Relaxed crystal structures

NaAsTe2 (C2), relaxed in r2SCAN+rVV10:
{"group": "C2", "cell": {"a": 13.513, "b": 6.054, "c": 6.326, "beta": 111.69}, "sites": [["Na", "4c", 0.1381, 0, 0.3878], ["As", "4c", 0.1415, 0.4816, 0.9542], ["Te", "4c", 0.1053, 0.5, 0.3316], ["Te", "4c", 0.1377, 0.044, 0.8856]]}

CaGeTe2 (Pm), relaxed in r2SCAN+rVV10:
{"group": "Pm", "cell": {"a": 4.486, "b": 4.326, "c": 6.294, "beta": 92.11}, "sites": [["Ca", "1a", 0, 0, 0], ["Ge", "1b", 0.4257, 0.5, 0.5452], ["Te", "1a", 0.0147, 0, 0.5034], ["Te", "1b", 0.4964, 0.5, 0.988]]}

CaGeTe2 (R-3m), relaxed in r2SCAN+rVV10:
{"group": "R-3m", "cell": {"a": 4.345, "c": 21.612}, "sites": [["Ca", "3a", 0, 0, 0], ["Ge", "3b", 0, 0, 0.5], ["Te", "6c", 0, 0, 0.2446]]}

CaGeTe2 (P4/mmm), relaxed in r2SCAN+rVV10:
{"group": "P4/mmm", "cell": {"a": 4.356, "c": 6.191}, "sites": [["Ca", "1a", 0, 0, 0], ["Ge", "1d", 0.5, 0.5, 0.5], ["Te", "1b", 0, 0, 0.5], ["Te", "1c", 0.5, 0.5, 0]]}

CaGeTe2 (R-3m), relaxed in optB86b-vdW:
{"group": "R-3m", "cell": {"a": 4.346, "c": 21.662}, "sites": [["Ca", "3a", 0, 0, 0], ["Ge", "3b", 0, 0, 0.5], ["Te", "6c", 0, 0, 0.245]]}

KAsTe2 (C2), relaxed in r2SCAN+rVV10:
{"group": "C2", "cell": {"a": 13.449, "b": 6.342, "c": 6.809, "beta": 103.13}, "sites": [["K", "4c", 0.1655, 0, 0.3645], ["As", "4c", 0.144, 0.5071, 0.9628], ["Te", "4c", 0.08, 0.5001, 0.2954], ["Te", "4c", 0.1485, 0.098, 0.8633]]}
